Relaxed point defects in AgZn2GaO4 (I-42m)

Each is one defect in a periodic cell, named by the atoms that it adds and removes. Nearby atoms may have rearranged, and its site needn't be the most stable one. Unless it was free, the lattice is the bulk crystal's, which may come from another functional.

Ag in place of one O atom (Ag9Ga8O31Zn16, charge +3), loosely relaxed in r2SCAN:
64
Lattice="-9.6783 0 0 0 -9.6783 0 -4.8391 -4.8391 8.5925" pbc="T T T"
Ag -0.05 -4.817 0.001
Ga -2.352 -2.351 0.01
Ag -9.602 -9.612 0.465
O -1.503 -8.24 1.084
O -3.514 -6.23 1.143
O -6.215 -3.527 1.118
O -8.233 -1.511 1.09
O -6.303 -8.294 1.22
O -8.289 -6.299 1.236
O -1.397 -3.414 1.187
O -3.419 -1.402 1.193
Zn -6.771 -10.114 1.748
Zn -10.113 -6.775 1.754
Zn -2.536 -4.778 2.099
Zn -4.788 -2.538 2.105
Zn -2.444 -9.654 2.172
Zn -4.868 -7.224 2.2
Zn -7.225 -4.852 2.208
Zn -9.65 -2.443 2.175
Ag -8.227 -8.235 2.738
O -10.583 -10.579 3.09
O -3.883 -8.692 3.089
O -8.66 -3.841 3.12
O -5.796 -10.87 3.173
O -5.944 -5.942 3.239
O -10.845 -5.76 3.164
O -3.841 -3.84 3.183
Ag -2.359 -2.361 4.155
Ga -4.821 -9.75 4.273
Ag -2.453 -7.328 4.251
Ga -4.864 -4.875 4.318
Ga -9.73 -4.798 4.279
Ag -7.321 -12.108 4.412
Ga -9.675 -9.649 4.396
Ag -7.216 -7.22 4.945
O -3.814 -10.765 5.438
O -5.837 -8.695 5.43
O -3.811 -5.888 5.449
O -8.69 -5.836 5.432
O -10.766 -3.812 5.443
O -8.675 -10.674 5.534
O -10.707 -8.63 5.507
O -5.872 -3.827 5.461
Zn -9.769 -12.11 6.413
Zn -4.837 -12.146 6.446
Zn -12.116 -9.743 6.394
Zn -12.155 -4.839 6.439
Zn -7.232 -9.706 6.502
Zn -9.726 -7.219 6.495
Zn -4.784 -7.227 6.479
Zn -7.228 -4.79 6.49
O -8.381 -13.141 7.379
O -6.245 -11.111 7.441
O -13.148 -8.374 7.377
O -8.198 -8.175 7.384
O -11.12 -6.23 7.447
O -13.174 -13.171 7.483
O -11.111 -11.086 7.451
O -6.14 -6.143 7.488
Ag -9.614 -9.637 8.372
Ga -7.412 -12.077 8.507
Ga -12.08 -7.413 8.503
Ga -12.132 -12.121 8.569
Ag -9.645 -4.9 8.584

Ag in place of one O atom (Ag9Ga8O31Zn16, charge +2, atomic moments summing to 0.9 μB), loosely relaxed in r2SCAN:
64
Lattice="-9.6783 0 0 0 -9.6783 0 -4.8391 -4.8391 8.5925" pbc="T T T"
Ga -2.36 -2.36 0.002
Ag -9.617 -9.618 0.405
O -1.522 -8.232 1.09
O -6.216 -3.517 1.146
O -8.233 -1.52 1.095
O -6.296 -8.293 1.212
O -8.29 -6.289 1.218
O -3.514 -6.223 1.154
O -1.399 -3.417 1.182
O -3.418 -1.402 1.183
Zn -6.799 -10.112 1.789
Zn -10.113 -6.792 1.773
Zn -2.533 -4.771 2.107
Zn -4.775 -2.531 2.113
Zn -2.436 -9.658 2.179
Zn -4.864 -7.231 2.201
Zn -7.233 -4.852 2.207
Zn -9.657 -2.435 2.183
Ag -8.212 -8.206 2.712
O -10.59 -10.584 3.085
O -3.878 -8.69 3.099
O -8.672 -3.853 3.121
O -5.771 -10.866 3.182
O -5.933 -5.932 3.227
O -10.85 -5.756 3.17
O -3.839 -3.839 3.199
Ag -2.338 -2.349 4.15
Ga -4.808 -9.745 4.296
Ga -9.606 -9.591 4.326
Ag -2.437 -7.332 4.293
Ga -4.87 -4.872 4.328
Ga -9.733 -4.805 4.296
Ag -7.336 -12.089 4.39
Ag -7.2 -7.207 4.904
O -3.807 -10.773 5.453
O -8.694 -10.673 5.522
O -10.694 -8.653 5.495
O -5.811 -8.711 5.472
O -3.823 -5.891 5.459
O -8.705 -5.817 5.469
O -10.775 -3.82 5.454
O -5.883 -3.826 5.464
Zn -9.767 -12.097 6.388
Zn -4.845 -12.143 6.445
Zn -12.087 -9.747 6.378
Zn -12.153 -4.849 6.444
Zn -7.25 -9.71 6.472
Zn -9.722 -7.24 6.475
Zn -4.793 -7.244 6.489
Zn -7.245 -4.794 6.49
O -8.393 -13.138 7.384
O -6.26 -11.114 7.437
O -13.132 -8.384 7.382
O -8.201 -8.188 7.383
O -11.12 -6.249 7.442
O -13.169 -13.166 7.472
O -11.1 -11.09 7.454
O -6.153 -6.153 7.478
Ag -9.622 -9.63 8.395
Ga -7.423 -12.076 8.512
Ga -12.077 -7.418 8.515
Ga -12.127 -12.12 8.561
Ag -4.9 -9.663 8.576
Ag -9.666 -4.905 8.588

Ag in place of one Zn atom (Ag9Ga8O32Zn15, charge -1), relaxed in r2SCAN:
64
Lattice="-9.6783 0 0 0 -9.6783 0 -4.8391 -4.8391 8.5925" pbc="T T T"
Ag -9.63 -9.599 0.139
Ag -9.725 -4.926 0.159
O -1.567 -8.429 1.075
O -6.218 -8.285 1.144
O -8.096 -6.082 1.073
O -6.218 -3.42 1.127
O -1.42 -3.389 1.109
O -8.262 -1.451 1.109
O -3.459 -1.419 1.127
O -3.459 -6.237 1.151
Zn -7.181 -9.767 2.068
Zn -4.843 -7.259 2.148
Zn -2.504 -4.748 2.071
Zn -9.684 -2.413 2.112
Zn -4.842 -2.416 2.114
Zn -2.476 -9.724 2.171
Zn -7.203 -4.784 2.179
Ag -9.673 -7.243 2.4
O -10.706 -10.722 3.127
O -5.822 -10.734 3.129
O -3.859 -8.67 3.138
O -5.824 -5.847 3.142
O -8.659 -3.784 3.125
O -3.863 -3.778 3.129
O -8.423 -8.924 3.26
O -10.942 -5.579 3.272
Ag -12.008 -7.327 4.192
Ag -7.352 -7.192 4.224
Ag -7.231 -12.099 4.336
Ag -2.44 -12.103 4.334
Ga -9.647 -9.76 4.309
Ga -4.872 -9.677 4.309
Ga -4.807 -4.841 4.31
Ga -9.711 -4.745 4.314
O -5.885 -8.636 5.442
O -3.795 -5.886 5.444
O -8.648 -10.743 5.518
O -3.85 -10.688 5.475
O -10.669 -8.716 5.459
O -8.688 -5.789 5.465
O -10.709 -3.769 5.528
O -5.823 -3.827 5.48
Zn -12.106 -9.689 6.438
Zn -7.255 -9.671 6.425
Zn -9.682 -7.252 6.366
Zn -4.839 -7.263 6.424
Zn -12.111 -4.842 6.426
Zn -7.245 -4.822 6.445
Zn -9.676 -12.094 6.488
Zn -4.839 -12.092 6.476
O -13.09 -13.098 7.419
O -8.294 -13.131 7.405
O -11.057 -11.055 7.402
O -6.268 -11.086 7.418
O -13.154 -8.319 7.4
O -8.265 -8.232 7.364
O -11.1 -6.28 7.366
O -6.205 -6.203 7.396
Ag -9.641 -9.643 8.547
Ga -12.106 -7.312 8.529
Ga -7.254 -7.206 8.528
Ag -9.706 -4.876 8.538
Ga -12.06 -12.074 8.579
Ga -7.287 -12.115 8.583

Ag in place of one Ga atom (Ag9Ga7O32Zn16, charge -2), loosely relaxed in r2SCAN:
64
Lattice="-9.6783 0 0 0 -9.6783 0 -4.8391 -4.8391 8.5925" pbc="T T T"
Ga -7.319 -7.29 0.04
Ag -9.591 -4.781 0.032
Ga -2.411 -2.333 0.041
Ag -9.666 -9.609 0.196
O -3.495 -6.185 1.117
O -1.439 -3.477 1.12
O -8.213 -1.449 1.121
O -3.552 -1.37 1.119
O -6.249 -8.265 1.188
O -1.479 -8.179 1.161
O -8.304 -6.244 1.194
O -6.223 -3.468 1.164
Zn -2.555 -9.564 2.065
Zn -4.874 -7.197 2.128
Zn -7.256 -4.858 2.144
Zn -2.454 -4.833 2.132
Zn -9.641 -2.467 2.07
Zn -7.287 -9.703 2.186
Zn -9.724 -7.29 2.224
Zn -4.865 -2.416 2.161
O -10.864 -10.745 2.626
O -8.657 -8.658 3.004
O -3.888 -8.589 3.124
O -10.74 -5.823 3.13
O -8.649 -3.846 3.114
O -3.819 -3.791 3.141
O -5.865 -10.71 3.171
O -5.875 -5.842 3.165
Ag -11.981 -12.007 4.192
Ag -7.361 -7.38 4.211
Ag -9.674 -10.359 4.3
Ga -4.846 -9.65 4.299
Ga -9.684 -4.839 4.291
Ga -4.844 -4.809 4.294
Ag -7.407 -12.015 4.405
Ag -11.993 -7.367 4.384
O -3.831 -10.708 5.434
O -3.812 -5.835 5.428
O -5.872 -3.784 5.439
O -5.793 -8.584 5.477
O -8.628 -5.826 5.451
O -10.712 -3.841 5.467
O -10.709 -8.68 5.575
O -8.499 -10.735 5.982
Zn -9.639 -7.307 6.348
Zn -4.824 -12.1 6.438
Zn -12.083 -9.706 6.414
Zn -12.1 -4.853 6.443
Zn -7.237 -4.835 6.449
Zn -9.723 -12.148 6.518
Zn -7.117 -9.562 6.544
Zn -4.809 -7.188 6.471
O -13.134 -13.145 7.424
O -13.11 -8.259 7.404
O -8.207 -8.169 7.428
O -11.055 -6.254 7.38
O -8.253 -13.161 7.467
O -11.147 -11.126 7.469
O -6.135 -11.055 7.479
O -6.191 -6.173 7.474
Ag -9.687 -9.613 8.396
Ga -7.28 -12.024 8.549
Ag -9.779 -14.472 8.552
Ga -12.036 -7.287 8.55

Ag in place of one Ga atom (Ag9Ga7O32Zn16, charge -1, atomic moments summing to 0.9 μB), loosely relaxed in r2SCAN:
64
Lattice="-9.6783 0 0 0 -9.6783 0 -4.8391 -4.8391 8.5925" pbc="T T T"
Ga -7.319 -7.289 0.047
Ga -2.431 -2.348 0.014
Ag -9.677 -9.612 0.15
Ag -9.587 -4.809 0.063
O -3.478 -6.196 1.137
O -1.452 -3.474 1.111
O -8.221 -1.431 1.114
O -3.545 -1.381 1.12
O -6.245 -8.271 1.187
O -1.45 -8.187 1.179
O -8.306 -6.273 1.232
O -6.235 -3.461 1.163
Zn -2.579 -9.558 2.032
Zn -9.654 -2.469 2.003
Zn -4.872 -7.202 2.136
Zn -7.272 -4.842 2.141
Zn -2.45 -4.835 2.147
Zn -7.252 -9.711 2.167
Zn -4.865 -2.426 2.161
Zn -9.71 -7.313 2.264
O -10.857 -10.718 2.651
O -8.612 -8.681 3.064
O -3.891 -8.603 3.123
O -10.728 -5.825 3.145
O -5.868 -5.819 3.145
O -8.67 -3.812 3.108
O -5.873 -10.733 3.178
O -3.795 -3.77 3.169
Ag -11.906 -12.02 4.174
Ag -7.31 -7.318 4.219
Ag -9.677 -10.275 4.263
Ga -4.839 -9.677 4.297
Ga -9.687 -4.819 4.297
Ga -4.841 -4.803 4.296
Ag -7.426 -12.034 4.406
Ag -12.024 -7.344 4.384
O -3.803 -10.739 5.41
O -3.82 -5.834 5.437
O -5.882 -3.783 5.436
O -5.797 -8.613 5.469
O -8.647 -5.824 5.451
O -10.707 -3.806 5.478
O -10.742 -8.692 5.556
O -8.525 -10.724 5.907
Zn -9.661 -7.317 6.335
Zn -4.822 -12.103 6.43
Zn -12.11 -9.706 6.431
Zn -12.102 -4.849 6.443
Zn -7.243 -4.836 6.447
Zn -7.125 -9.575 6.539
Zn -4.821 -7.204 6.457
Zn -9.713 -12.137 6.58
O -13.127 -13.138 7.422
O -13.129 -8.266 7.418
O -8.23 -8.189 7.405
O -11.062 -6.257 7.368
O -8.241 -13.146 7.478
O -11.145 -11.108 7.486
O -6.141 -11.055 7.469
O -6.205 -6.188 7.46
Ag -9.67 -9.621 8.447
Ag -9.771 -14.484 8.542
Ga -12.043 -7.281 8.545
Ga -7.255 -12.024 8.571

Zn in place of one O atom (Ag8Ga8O31Zn17, charge +2), relaxed in r2SCAN:
64
Lattice="-9.6783 0 0 0 -9.6783 0 -4.8391 -4.8391 8.5925" pbc="T T T"
Ga -2.408 -2.419 0.068
Ag -4.795 -0.086 0.057
Ag -4.845 -4.836 0.151
O -6.173 -8.237 1.141
O -8.24 -6.166 1.124
O -1.284 -8.296 1.225
O -3.368 -6.303 1.171
O -6.298 -3.362 1.18
O -8.293 -1.279 1.231
O -1.389 -3.41 1.257
O -3.387 -1.404 1.268
Zn -9.33 -9.32 1.909
Zn -9.804 -6.821 2.009
Zn -6.858 -9.776 2.073
Zn -4.816 -7.195 2.186
Zn -7.196 -4.821 2.175
Zn -2.49 -4.811 2.154
Zn -9.647 -2.499 2.248
Zn -4.804 -2.485 2.16
Zn -2.496 -9.644 2.254
O -10.504 -10.504 3.093
O -5.749 -10.795 3.217
O -3.849 -8.619 3.169
O -5.985 -5.982 3.225
O -10.805 -5.766 3.211
O -8.627 -3.864 3.157
O -3.869 -3.871 3.181
Ag -7.798 -7.788 3.774
Ag -12.062 -12.064 4.26
Ga -9.653 -4.854 4.339
Ga -4.921 -4.906 4.308
Ag -7.302 -12.068 4.364
Ga -4.837 -9.647 4.351
Ag -12.076 -7.283 4.415
Ga -9.567 -9.575 4.493
O -6.011 -8.607 5.337
O -8.604 -6.023 5.326
O -3.783 -10.653 5.486
O -3.858 -5.86 5.489
O -10.654 -3.795 5.469
O -5.88 -3.841 5.48
O -8.641 -10.705 5.588
O -10.691 -8.638 5.585
Zn -7.321 -4.918 6.35
Zn -4.84 -12.068 6.367
Zn -4.916 -7.319 6.353
Zn -12.065 -4.839 6.368
Zn -9.658 -12.121 6.527
Zn -12.096 -9.662 6.535
Zn -7.238 -9.645 6.524
Zn -9.641 -7.231 6.535
O -8.25 -13.206 7.444
O -13.065 -13.067 7.397
O -6.216 -11.111 7.436
O -13.169 -8.226 7.434
O -6.283 -6.282 7.428
O -11.095 -6.201 7.438
O -11.036 -11.051 7.456
O -8.281 -8.282 7.528
Ag -4.832 -4.835 7.942
Ag -4.913 -9.616 8.547
Ga -7.225 -12.168 8.573
Ga -12.064 -12.067 8.587
Ga -12.15 -7.204 8.583

Zn in place of one Ag atom (Ag7Ga8O32Zn17, charge +1), relaxed in r2SCAN:
64
Lattice="-9.6783 0 0 0 -9.6783 0 -4.8391 -4.8391 8.5925" pbc="T T T"
Ga -7.304 -7.308 0.019
Ag -9.67 -4.845 0.013
Ag -4.839 -4.839 0.006
Ga -2.371 -2.373 0.021
Ag -4.83 -0.007 0.009
O -1.238 -8.436 0.996
O -8.439 -1.237 0.998
O -6.255 -8.299 1.17
O -8.291 -6.264 1.177
O -3.374 -6.307 1.153
O -6.308 -3.373 1.153
O -1.379 -3.421 1.173
O -3.415 -1.385 1.179
Zn -4.835 -7.277 2.118
Zn -7.278 -4.832 2.119
Zn -2.405 -4.845 2.114
Zn -4.849 -2.401 2.115
Zn -7.274 -9.675 2.168
Zn -2.404 -9.673 2.17
Zn -9.682 -7.271 2.169
Zn -9.676 -2.403 2.169
O -10.682 -10.68 3.145
O -5.874 -10.688 3.117
O -8.675 -8.671 3.145
O -3.806 -8.664 3.12
O -10.693 -5.869 3.117
O -5.851 -5.85 3.066
O -8.667 -3.804 3.119
O -3.83 -3.827 3.065
Ga -4.84 -4.841 4.243
Ag -7.273 -12.082 4.335
Ga -9.677 -9.677 4.342
Ga -4.841 -9.679 4.288
Ag -12.07 -7.283 4.33
Ag -7.235 -7.24 4.279
Ga -9.68 -4.838 4.288
Ag -2.438 -2.441 4.279
O -3.837 -5.846 5.44
O -5.84 -3.842 5.446
O -8.666 -10.689 5.518
O -3.829 -10.708 5.463
O -10.687 -8.67 5.523
O -5.849 -8.649 5.464
O -8.649 -5.849 5.461
O -10.709 -3.829 5.465
Zn -4.835 -12.111 6.415
Zn -4.845 -7.245 6.416
Zn -12.115 -4.838 6.413
Zn -7.249 -4.845 6.418
Zn -9.684 -12.113 6.467
Zn -12.12 -9.68 6.47
Zn -7.24 -9.671 6.468
Zn -9.673 -7.237 6.469
O -8.26 -13.135 7.409
O -11.146 -11.142 7.425
O -6.218 -11.095 7.409
O -13.141 -8.256 7.412
O -8.213 -8.21 7.427
O -11.099 -6.215 7.409
O -13.28 -13.279 7.589
O -6.078 -6.076 7.589
Ga -7.209 -12.145 8.559
Ga -12.148 -7.206 8.561
Zn -4.841 -4.839 8.59

Zn in place of one Ga atom (Ag8Ga7O32Zn17, charge -1), relaxed in r2SCAN:
64
Lattice="-9.6783 0 0 0 -9.6783 0 -4.8391 -4.8391 8.5925" pbc="T T T"
Ag -9.674 -9.681 0.042
Ga -7.273 -7.269 0
Ag -9.676 -4.843 0.008
Ga -2.414 -2.405 0.001
Ag -4.834 -0.002 0.005
O -6.233 -8.272 1.152
O -1.422 -8.258 1.159
O -8.27 -6.232 1.158
O -3.448 -6.236 1.167
O -6.237 -3.444 1.166
O -1.411 -3.447 1.153
O -8.261 -1.421 1.168
O -3.449 -1.407 1.161
Zn -9.683 -7.263 2.149
Zn -4.849 -7.257 2.145
Zn -7.263 -4.839 2.146
Zn -2.428 -4.832 2.143
Zn -4.841 -2.42 2.146
Zn -7.269 -9.674 2.152
Zn -2.418 -9.672 2.153
Zn -9.686 -2.411 2.154
O -10.737 -10.727 3.042
O -8.629 -8.62 3.04
O -5.85 -10.694 3.119
O -3.835 -8.652 3.123
O -5.862 -5.855 3.128
O -10.705 -5.844 3.116
O -8.665 -3.829 3.12
O -3.828 -3.821 3.129
Ag -12.064 -12.066 4.276
Ag -7.294 -12.063 4.327
Zn -9.678 -9.678 4.294
Ga -4.843 -9.675 4.294
Ag -12.054 -7.298 4.334
Ag -7.29 -7.297 4.281
Ga -9.687 -4.839 4.291
Ga -4.845 -4.84 4.291
O -3.837 -10.696 5.468
O -5.847 -8.66 5.473
O -3.826 -5.856 5.454
O -8.665 -5.844 5.465
O -10.702 -3.834 5.47
O -5.858 -3.823 5.457
O -8.63 -10.73 5.55
O -10.73 -8.631 5.556
Zn -9.687 -12.09 6.438
Zn -4.85 -12.097 6.443
Zn -12.099 -9.678 6.44
Zn -7.27 -9.676 6.441
Zn -9.685 -7.26 6.439
Zn -4.84 -7.253 6.445
Zn -12.105 -4.844 6.444
Zn -7.263 -4.834 6.441
O -13.129 -13.121 7.418
O -8.277 -13.124 7.428
O -11.103 -11.095 7.428
O -6.234 -11.082 7.433
O -13.133 -8.268 7.433
O -8.263 -8.252 7.425
O -11.091 -6.226 7.436
O -6.238 -6.228 7.421
Ga -7.273 -12.088 8.584
Ag -9.676 -9.678 8.556
Ga -12.094 -7.267 8.587

Ga in place of one O atom (Ag8Ga9O31Zn16, charge +1), loosely relaxed in r2SCAN:
64
Lattice="-9.6783 0 0 0 -9.6783 0 -4.8391 -4.8391 8.5925" pbc="T T T"
Ga -7.3 -2.367 0.011
Ag -4.783 -0.112 0.027
Ag -4.872 -4.838 0.085
Ga -2.406 -2.408 0.072
O -6.151 -8.226 1.131
O -8.204 -6.099 1.083
O -1.4 -8.308 1.239
O -3.402 -6.286 1.158
O -6.281 -3.35 1.202
O -1.387 -3.39 1.274
O -3.386 -1.416 1.295
O -8.274 -1.289 1.277
Ga -9.314 -9.258 1.837
Zn -9.792 -6.806 1.897
Zn -6.806 -9.764 2.064
Zn -2.493 -4.821 2.13
Zn -4.82 -7.179 2.191
Zn -7.178 -4.812 2.184
Zn -4.796 -2.494 2.186
Zn -2.541 -9.638 2.276
Zn -9.642 -2.496 2.269
O -10.407 -10.4 3.025
O -5.742 -10.795 3.236
O -3.88 -8.604 3.201
O -5.991 -5.984 3.25
O -10.777 -5.787 3.151
O -8.618 -3.858 3.166
O -3.857 -3.892 3.191
Ag -7.761 -7.799 3.819
Ag -2.393 -12.026 4.25
Ga -9.658 -4.872 4.31
Ga -4.903 -4.925 4.327
Ag -7.281 -12.067 4.383
Ga -4.85 -9.641 4.384
Ag -12.043 -7.275 4.38
Ga -9.476 -9.545 4.54
O -8.623 -6.018 5.325
O -6.004 -8.615 5.39
O -10.685 -3.809 5.41
O -3.776 -10.656 5.488
O -3.849 -5.891 5.502
O -5.866 -3.863 5.498
O -8.647 -10.755 5.634
O -10.702 -8.66 5.584
Zn -7.326 -4.926 6.34
Zn -4.839 -12.072 6.373
Zn -4.906 -7.324 6.389
Zn -12.07 -4.847 6.361
Zn -9.703 -12.159 6.509
Zn -7.248 -9.661 6.547
Zn -9.648 -7.244 6.523
Zn -12.098 -9.665 6.551
O -13.041 -13.065 7.345
O -8.283 -13.225 7.416
O -11.048 -11.07 7.447
O -6.228 -11.138 7.441
O -6.29 -6.285 7.416
O -11.1 -6.207 7.439
O -8.287 -8.274 7.54
O -13.16 -8.232 7.466
Ag -4.88 -4.79 8.006
Ag -4.948 -9.618 8.531
Ga -7.284 -12.175 8.557
Ga -12.078 -12.082 8.584

Ga in place of one O atom (Ag8Ga9O31Zn16, charge +3), loosely relaxed in r2SCAN:
64
Lattice="-9.6783 0 0 0 -9.6783 0 -4.8391 -4.8391 8.5925" pbc="T T T"
Ag -4.769 -0.108 0.042
Ga -2.412 -2.427 0.089
Ag -4.855 -4.84 0.178
O -6.146 -8.218 1.11
O -8.213 -6.147 1.095
O -3.349 -6.312 1.169
O -6.313 -3.337 1.177
O -1.25 -8.311 1.253
O -1.398 -3.418 1.28
O -3.391 -1.412 1.291
O -8.312 -1.246 1.254
Ga -9.327 -9.32 1.87
Zn -9.805 -6.723 1.946
Zn -6.758 -9.785 2.001
Zn -4.812 -7.177 2.183
Zn -7.179 -4.818 2.172
Zn -2.498 -4.82 2.173
Zn -4.815 -2.487 2.177
Zn -2.546 -9.639 2.262
Zn -9.648 -2.545 2.258
O -10.439 -10.434 3.007
O -5.771 -10.799 3.236
O -3.875 -8.613 3.174
O -5.985 -5.981 3.226
O -10.81 -5.788 3.222
O -8.627 -3.891 3.154
O -3.875 -3.873 3.189
Ag -7.815 -7.81 3.736
Ag -12.102 -12.101 4.344
Ga -9.643 -4.883 4.341
Ga -4.926 -4.911 4.316
Ag -7.285 -12.129 4.367
Ga -4.864 -9.634 4.359
Ag -12.126 -7.264 4.425
Ga -9.614 -9.62 4.548
O -6.053 -8.592 5.325
O -8.593 -6.061 5.316
O -3.788 -10.634 5.48
O -3.875 -5.852 5.521
O -5.87 -3.859 5.514
O -10.634 -3.798 5.459
O -8.616 -10.718 5.569
O -10.703 -8.615 5.571
Zn -4.841 -12.057 6.359
Zn -4.944 -7.322 6.354
Zn -7.325 -4.945 6.351
Zn -12.053 -4.839 6.353
Zn -9.634 -12.137 6.534
Zn -12.107 -9.645 6.54
Zn -7.239 -9.642 6.545
Zn -9.64 -7.229 6.555
O -8.235 -13.22 7.448
O -13.056 -13.061 7.39
O -6.208 -11.11 7.441
O -11.02 -11.04 7.419
O -13.184 -8.217 7.432
O -11.1 -6.191 7.442
O -8.287 -8.285 7.543
O -6.273 -6.273 7.47
Ag -4.821 -4.815 7.901
Ag -4.93 -9.597 8.547
Ga -7.216 -12.174 8.568
Ga -12.04 -12.051 8.561
Ga -12.163 -7.195 8.572

Ga in place of one O atom (Ag8Ga9O31Zn16, charge +5), loosely relaxed in r2SCAN:
64
Lattice="-9.6783 0 0 0 -9.6783 0 -4.8391 -4.8391 8.5925" pbc="T T T"
Ga -7.353 -7.365 0.032
Ag -0.039 -4.926 0.031
Ag -4.925 -0.033 0.038
O -3.364 -6.186 1.038
O -6.178 -3.361 1.037
O -1.401 -8.313 1.115
O -1.384 -3.391 1.074
O -8.306 -1.393 1.122
O -3.408 -1.375 1.093
O -6.396 -8.244 1.496
O -8.235 -6.41 1.496
Zn -6.937 -10.092 1.934
Zn -10.091 -6.934 1.912
Zn -2.401 -9.702 2.111
Zn -4.486 -7.223 2.148
Zn -2.482 -4.705 2.051
Zn -7.222 -4.49 2.139
Zn -4.728 -2.467 2.08
Zn -9.71 -2.395 2.095
Ga -7.149 -7.156 2.865
O -10.552 -10.549 3.044
O -5.844 -5.84 2.954
O -3.802 -8.714 3.117
O -10.856 -5.733 3.134
O -8.711 -3.788 3.098
O -3.806 -3.803 3.148
O -5.766 -10.859 3.178
Ag -12.051 -12.029 4.318
Ga -4.799 -9.75 4.274
Ag -12.013 -7.312 4.28
Ga -9.753 -4.783 4.251
Ga -4.835 -4.846 4.256
Ag -7.328 -12.065 4.369
Ga -10.001 -9.986 4.641
Ag -7.441 -7.44 5.171
O -5.915 -8.746 5.405
O -8.756 -5.915 5.379
O -3.838 -5.916 5.366
O -5.892 -3.85 5.377
O -3.823 -10.734 5.482
O -10.744 -3.816 5.46
O -8.731 -10.798 5.617
O -10.829 -8.724 5.613
Zn -4.83 -12.195 6.373
Zn -4.771 -7.276 6.396
Zn -12.196 -4.836 6.361
Zn -7.291 -4.767 6.379
Zn -7.266 -9.858 6.543
Zn -9.871 -7.26 6.529
Zn -9.786 -12.217 6.601
Zn -12.225 -9.774 6.621
O -6.316 -6.295 7.192
O -8.247 -8.225 7.266
O -6.166 -11.172 7.426
O -11.171 -6.156 7.422
O -13.186 -13.191 7.478
O -8.342 -13.214 7.461
O -13.221 -8.329 7.478
O -11.141 -11.138 7.589
Ga -7.267 -12.17 8.514
Ag -9.622 -9.628 8.467
Ga -12.162 -7.255 8.519
Ga -7.246 -7.223 8.506
Ag -4.977 -4.992 8.499

Ga in place of one O atom (Ag8Ga9O31Zn16, charge +2, atomic moments summing to 0.7 μB), relaxed in r2SCAN:
64
Lattice="-9.6783 0 0 0 -9.6783 0 -4.8391 -4.8391 8.5925" pbc="T T T"
Ga -7.311 -2.369 -0.001
Ag -4.774 -0.113 0.04
Ag -4.868 -4.842 0.114
Ga -2.409 -2.417 0.089
O -6.148 -8.224 1.119
O -8.21 -6.12 1.086
O -1.336 -8.307 1.247
O -3.382 -6.3 1.159
O -6.292 -3.348 1.191
O -1.394 -3.404 1.286
O -3.386 -1.413 1.302
O -8.294 -1.285 1.268
Ga -9.326 -9.299 1.825
Zn -9.787 -6.779 1.928
Zn -6.8 -9.766 2.039
Zn -2.497 -4.829 2.15
Zn -4.817 -7.18 2.183
Zn -7.179 -4.815 2.176
Zn -4.81 -2.488 2.185
Zn -2.542 -9.635 2.277
Zn -9.646 -2.524 2.276
O -10.416 -10.41 3.016
O -5.76 -10.789 3.232
O -3.877 -8.605 3.192
O -5.994 -5.99 3.238
O -10.787 -5.787 3.18
O -8.616 -3.874 3.169
O -3.872 -3.89 3.182
Ag -7.778 -7.79 3.784
Ag -12.086 -12.061 4.278
Ga -9.652 -4.877 4.327
Ga -4.917 -4.924 4.318
Ag -7.282 -12.087 4.384
Ga -4.858 -9.637 4.373
Ag -12.07 -7.269 4.4
Ga -9.517 -9.555 4.532
O -8.612 -6.032 5.331
O -6.023 -8.605 5.367
O -10.664 -3.801 5.432
O -3.781 -10.648 5.479
O -3.861 -5.875 5.507
O -5.867 -3.863 5.502
O -8.632 -10.729 5.605
O -10.699 -8.641 5.581
Zn -7.326 -4.932 6.349
Zn -4.841 -12.064 6.365
Zn -4.923 -7.322 6.377
Zn -12.062 -4.845 6.356
Zn -9.67 -12.141 6.513
Zn -12.102 -9.657 6.54
Zn -9.648 -7.236 6.542
Zn -7.244 -9.65 6.552
O -8.265 -13.22 7.429
O -13.048 -13.062 7.359
O -11.04 -11.06 7.432
O -6.218 -11.124 7.443
O -13.171 -8.229 7.45
O -6.284 -6.279 7.448
O -11.102 -6.199 7.446
O -8.287 -8.276 7.548
Ag -4.844 -4.807 7.939
Ag -4.943 -9.604 8.541
Ga -7.254 -12.175 8.561
Ga -12.065 -12.072 8.574

Ga in place of one Ag atom (Ag7Ga9O32Zn16, charge +2), loosely relaxed in r2SCAN:
64
Lattice="-9.6783 0 0 0 -9.6783 0 -4.8391 -4.8391 8.5925" pbc="T T T"
Ga -7.32 -7.323 0.04
Ag -9.667 -4.848 0.014
Ag -4.838 -4.837 0.004
Ga -2.352 -2.355 0.041
Ag -4.828 -0.011 0.01
O -1.166 -8.516 0.937
O -8.515 -1.165 0.942
O -3.347 -6.335 1.147
O -6.336 -3.344 1.145
O -6.265 -8.316 1.172
O -8.308 -6.275 1.183
O -1.364 -3.415 1.173
O -3.407 -1.373 1.182
Zn -4.833 -7.28 2.099
Zn -7.281 -4.828 2.1
Zn -2.401 -4.848 2.097
Zn -4.854 -2.399 2.101
Zn -7.262 -9.657 2.216
Zn -2.423 -9.698 2.221
Zn -9.667 -7.262 2.216
Zn -9.701 -2.42 2.218
O -5.849 -5.847 3.037
O -3.828 -3.826 3.037
O -5.877 -10.697 3.121
O -3.811 -8.658 3.121
O -10.7 -5.869 3.119
O -8.659 -3.804 3.121
O -10.679 -10.678 3.161
O -8.68 -8.677 3.16
Ga -4.837 -4.839 4.213
Ga -4.845 -9.678 4.287
Ag -12.052 -7.304 4.33
Ag -7.218 -7.22 4.275
Ga -9.68 -4.837 4.285
Ag -2.456 -2.457 4.281
Ag -7.29 -12.067 4.354
Ga -9.678 -9.678 4.368
O -3.836 -5.839 5.421
O -5.829 -3.844 5.432
O -8.669 -10.685 5.549
O -3.823 -10.701 5.46
O -5.856 -8.647 5.462
O -8.651 -5.853 5.459
O -10.705 -3.822 5.462
O -10.683 -8.671 5.552
Zn -4.857 -12.088 6.367
Zn -4.817 -7.258 6.364
Zn -12.094 -4.859 6.362
Zn -7.263 -4.818 6.366
Zn -9.688 -12.117 6.487
Zn -12.12 -9.683 6.488
Zn -7.237 -9.665 6.485
Zn -9.668 -7.232 6.485
O -8.253 -13.149 7.409
O -11.176 -11.172 7.434
O -6.207 -11.101 7.409
O -13.154 -8.248 7.41
O -8.182 -8.177 7.435
O -11.106 -6.202 7.409
O -13.354 -13.35 7.641
O -6.006 -6.002 7.638
Ga -7.195 -12.161 8.543
Ga -12.164 -7.191 8.543
Ga -4.838 -4.841 8.584
